Relaxed structures: Fm-3m MgO(100) on P-3m1 BaMg2P2(10-11)

8 cells of MgO(100) on 2 of BaMg2P2(10-11), with [001] along [1-210]; the film is strained by +4.0% and +1.1% in the plane and −1.1% along its normal. The learned potential PET-MAD placed the film on the substrate, for up to three pairs of terminations. DFT then relaxed up to 6 Å on each side of the interface, with the rest of the substrate held and the rest of the film rigid, and the same atoms of each slab alone.

The strained slab of Fm-3m MgO(100) alone (72 Mg and 72 O atoms), relaxed in r2SCAN+rVV10:
144
Lattice="4.35 0 0 0 16.9263 0 0 0 30.24" pbc="T T F"
O 4.347 1.769 6.811
O 2.172 3.885 6.811
O 4.347 6 6.811
O 2.172 8.116 6.811
O 4.347 10.232 6.811
O 2.172 12.348 6.811
O 4.347 14.464 6.811
O 2.172 16.579 6.811
Mg 2.172 1.769 6.854
Mg 4.347 3.885 6.854
Mg 2.172 6 6.854
Mg 4.347 8.116 6.854
Mg 2.172 10.232 6.854
Mg 4.347 12.348 6.854
Mg 2.172 14.464 6.854
Mg 4.347 16.579 6.854
O 2.172 1.769 8.911
Mg 4.347 1.769 8.903
Mg 2.172 3.885 8.903
O 4.347 3.885 8.911
O 2.172 6.001 8.911
Mg 4.347 6.001 8.903
Mg 2.172 8.116 8.903
O 4.347 8.116 8.911
O 2.172 10.232 8.911
Mg 4.347 10.232 8.903
Mg 2.172 12.348 8.903
O 4.347 12.348 8.911
O 2.172 14.464 8.911
Mg 4.347 14.464 8.903
Mg 2.172 16.579 8.903
O 4.347 16.579 8.911
Mg 2.172 1.769 10.98
O 4.347 1.769 10.979
O 2.172 3.885 10.979
Mg 4.347 3.885 10.98
Mg 2.172 6.001 10.98
O 4.347 6.001 10.979
O 2.172 8.117 10.979
Mg 4.347 8.117 10.98
Mg 2.172 10.232 10.98
O 4.347 10.232 10.979
O 2.172 12.348 10.979
Mg 4.347 12.348 10.98
Mg 2.172 14.464 10.98
O 4.347 14.464 10.979
O 2.172 16.58 10.979
Mg 4.347 16.58 10.98
O 2.172 1.769 13.051
Mg 4.347 1.769 13.051
Mg 2.172 3.885 13.051
O 4.347 3.885 13.051
O 2.172 6.001 13.051
Mg 4.347 6.001 13.051
Mg 2.172 8.117 13.051
O 4.347 8.117 13.051
O 2.172 10.232 13.051
Mg 4.347 10.232 13.051
Mg 2.172 12.348 13.051
O 4.347 12.348 13.051
O 2.172 14.464 13.051
Mg 4.347 14.464 13.051
Mg 2.172 16.58 13.051
O 4.347 16.58 13.051
Mg 2.172 1.769 15.12
O 4.347 1.769 15.12
O 2.172 3.885 15.12
Mg 4.347 3.885 15.12
Mg 2.172 6.001 15.12
O 4.347 6.001 15.12
O 2.172 8.117 15.12
Mg 4.347 8.117 15.12
Mg 2.172 10.232 15.12
O 4.347 10.232 15.12
O 2.172 12.348 15.12
Mg 4.347 12.348 15.12
Mg 2.172 14.464 15.12
O 4.347 14.464 15.12
O 2.172 16.58 15.12
Mg 4.347 16.58 15.12
O 2.172 1.769 17.189
Mg 4.347 1.769 17.189
Mg 2.172 3.885 17.189
O 4.347 3.885 17.189
O 2.172 6.001 17.189
Mg 4.347 6.001 17.189
Mg 2.172 8.117 17.189
O 4.347 8.117 17.189
O 2.172 10.232 17.189
Mg 4.347 10.232 17.189
Mg 2.172 12.348 17.189
O 4.347 12.348 17.189
O 2.172 14.464 17.189
Mg 4.347 14.464 17.189
Mg 2.172 16.58 17.189
O 4.347 16.58 17.189
O 4.346 1.768 19.246
O 2.171 3.884 19.246
O 4.346 5.999 19.246
O 2.171 8.115 19.246
O 4.346 10.231 19.246
O 2.171 12.347 19.246
O 4.346 14.462 19.246
O 2.171 16.578 19.246
Mg 2.169 1.768 19.261
Mg 4.344 3.884 19.261
Mg 2.169 5.999 19.261
Mg 4.344 8.115 19.261
Mg 2.169 10.231 19.261
Mg 4.344 12.347 19.261
Mg 2.169 14.462 19.261
Mg 4.344 16.578 19.261
O 2.17 1.767 21.313
Mg 4.349 1.767 21.331
Mg 2.174 3.883 21.331
O 4.345 3.883 21.313
O 2.17 5.999 21.313
Mg 4.349 5.999 21.331
Mg 2.174 8.114 21.331
O 4.345 8.114 21.313
O 2.17 10.23 21.313
Mg 4.349 10.23 21.331
Mg 2.174 12.346 21.331
O 4.345 12.346 21.313
O 2.17 14.462 21.313
Mg 4.349 14.462 21.331
Mg 2.174 16.578 21.331
O 4.345 16.578 21.313
Mg 2.173 1.766 23.392
O 4.346 1.767 23.414
O 2.171 3.882 23.414
Mg 4.348 3.882 23.392
Mg 2.173 5.998 23.392
O 4.346 5.998 23.414
O 2.171 8.114 23.414
Mg 4.348 8.113 23.392
Mg 2.173 10.229 23.392
O 4.346 10.23 23.414
O 2.171 12.345 23.414
Mg 4.348 12.345 23.392
Mg 2.173 14.461 23.392
O 4.346 14.461 23.414
O 2.171 16.577 23.414
Mg 4.348 16.576 23.392
